Relaxed structures: P-3m1 SnS2(0001) on Pnma SrV2O6(100)

4 cells of SnS2(0001) on 1 of SrV2O6(100), with [11-20] along [010]; the film is strained by −0.5% and −1.2% in the plane and +1.0% along its normal. The learned potential PET-MAD placed the film on the substrate, for up to three pairs of terminations. DFT then relaxed up to 6 Å on each side of the interface, with the rest of the substrate held and the rest of the film rigid, and the same atoms of each slab alone.

The interface (48 O, 32 S, 16 Sn, 8 Sr and 16 V atoms), relaxed in r2SCAN+rVV10:
120
Lattice="3.6458 0 0 0 12.5364 0 0 0 60.48" pbc="T T F"
O 2.731 7.79 7.452
V 2.733 8.053 9
O 2.732 9.717 9.295
O 0.909 7.604 9.427
O 2.734 0.281 10.066
Sr 0.91 11.001 10.39
O 2.733 7.029 10.88
O 2.738 2.771 11.089
V 0.913 7.399 11.342
V 2.734 1.184 11.457
O 0.915 8.892 11.936
O 0.911 0.877 11.98
O 2.733 11.16 12.225
Sr 2.733 4.689 12.7
O 0.912 6.295 12.661
O 2.733 1.16 13.535
O 0.911 3.212 13.631
V 0.909 1.587 13.894
V 2.734 10.917 13.858
O 2.735 9.302 14.179
O 0.912 11.394 14.186
O 2.734 5.989 14.856
Sr 0.911 7.787 15.128
O 0.911 1.328 15.543
O 2.734 11.711 15.738
O 2.734 3.578 15.957
V 0.911 11.422 16.22
V 2.734 5.154 16.329
O 0.911 9.846 16.592
O 0.911 5.443 16.81
O 2.734 7.596 17.006
Sr 2.734 1.518 17.421
O 0.911 12.257 17.692
O 0.911 3.062 18.426
O 2.734 5.152 18.377
V 0.911 4.686 18.721
V 2.734 7.85 18.659
O 0.911 7.384 19.003
O 2.734 9.475 18.954
O 2.734 0.279 19.688
Sr 0.911 11.018 19.959
O 0.911 4.941 20.374
O 2.734 7.093 20.57
O 2.734 2.69 20.788
V 0.911 7.383 21.051
V 2.734 1.114 21.16
O 0.911 8.958 21.423
O 0.911 0.825 21.642
O 2.734 11.209 21.838
Sr 2.734 4.75 22.252
O 0.911 6.547 22.524
O 2.734 1.13 23.198
O 0.911 3.227 23.201
V 0.911 1.614 23.531
V 2.734 10.97 23.489
O 2.734 9.343 23.752
O 0.911 11.409 23.843
O 2.735 6.256 24.692
Sr 0.911 7.87 24.664
O 0.911 1.39 25.169
O 2.735 3.646 25.397
O 2.734 11.68 25.408
V 0.911 11.369 25.93
V 2.735 5.138 25.995
O 0.912 9.781 26.282
O 0.912 5.521 26.468
Sr 2.735 1.527 27.021
O 0.912 12.262 27.326
O 2.735 4.944 27.901
O 0.912 2.845 28.087
V 0.912 4.517 28.325
O 0.912 4.863 29.863
S 0.913 0.832 32.125
S 2.736 3.931 32.143
S 0.914 7.096 32.123
S 2.736 10.223 32.105
Sn 2.736 1.868 33.625
Sn 0.913 4.992 33.59
Sn 2.736 8.13 33.594
Sn 0.914 11.267 33.578
S 0.913 2.906 35.093
S 2.736 6.039 35.064
S 0.914 9.186 35.061
S 2.736 12.299 35.062
S 2.738 1.89 38.183
S 0.915 5.024 38.183
S 2.738 8.158 38.183
S 0.915 11.292 38.183
Sn 0.914 2.932 39.661
Sn 2.736 6.066 39.661
Sn 0.914 9.201 39.661
Sn 2.736 12.335 39.661
S 0.913 0.844 41.135
S 2.735 3.978 41.135
S 0.913 7.112 41.135
S 2.735 10.246 41.135
S 2.738 1.89 44.172
S 0.915 5.024 44.172
S 2.738 8.158 44.172
S 0.915 11.292 44.172
Sn 0.914 2.932 45.65
Sn 2.736 6.066 45.65
Sn 0.914 9.201 45.65
Sn 2.736 12.335 45.65
S 0.913 0.844 47.124
S 2.735 3.978 47.124
S 0.913 7.112 47.124
S 2.735 10.246 47.124
S 2.736 1.883 50.144
S 0.914 5.017 50.144
S 2.736 8.152 50.144
S 0.914 11.286 50.144
Sn 0.915 2.925 51.62
Sn 2.737 6.059 51.62
Sn 0.915 9.193 51.62
Sn 2.737 12.328 51.62
S 0.913 0.837 53.095
S 2.736 3.971 53.095
S 0.913 7.105 53.095
S 2.736 10.239 53.095

The strained slab of P-3m1 SnS2(0001) alone (32 S and 16 Sn atoms), relaxed in r2SCAN+rVV10:
48
Lattice="3.6458 0 0 0 12.5364 0 0 0 34.56" pbc="T T F"
S 0.916 0.848 6.818
S 2.738 3.983 6.817
S 0.917 7.116 6.818
S 2.739 10.251 6.816
Sn 2.74 1.894 8.291
Sn 0.917 5.028 8.29
Sn 2.741 8.162 8.291
Sn 0.917 11.296 8.291
S 0.917 2.937 9.767
S 2.739 6.07 9.768
S 0.918 9.205 9.767
S 2.74 12.338 9.768
S 2.739 1.918 12.832
S 0.916 5.052 12.832
S 2.739 8.186 12.832
S 0.916 11.32 12.832
Sn 0.914 2.96 14.31
Sn 2.737 6.095 14.31
Sn 0.914 9.229 14.31
Sn 2.737 12.363 14.31
S 0.913 0.872 15.784
S 2.736 4.006 15.784
S 0.913 7.14 15.784
S 2.736 10.274 15.784
S 2.739 1.918 18.821
S 0.916 5.052 18.821
S 2.739 8.186 18.821
S 0.916 11.32 18.821
Sn 0.914 2.96 20.299
Sn 2.737 6.095 20.299
Sn 0.914 9.229 20.299
Sn 2.737 12.363 20.299
S 0.913 0.872 21.773
S 2.736 4.006 21.773
S 0.913 7.14 21.773
S 2.736 10.274 21.773
S 2.737 1.911 24.793
S 0.914 5.045 24.793
S 2.737 8.18 24.793
S 0.914 11.314 24.793
Sn 0.915 2.953 26.269
Sn 2.738 6.087 26.269
Sn 0.915 9.221 26.269
Sn 2.738 12.355 26.269
S 0.914 0.865 27.744
S 2.737 3.999 27.744
S 0.914 7.133 27.744
S 2.737 10.267 27.744
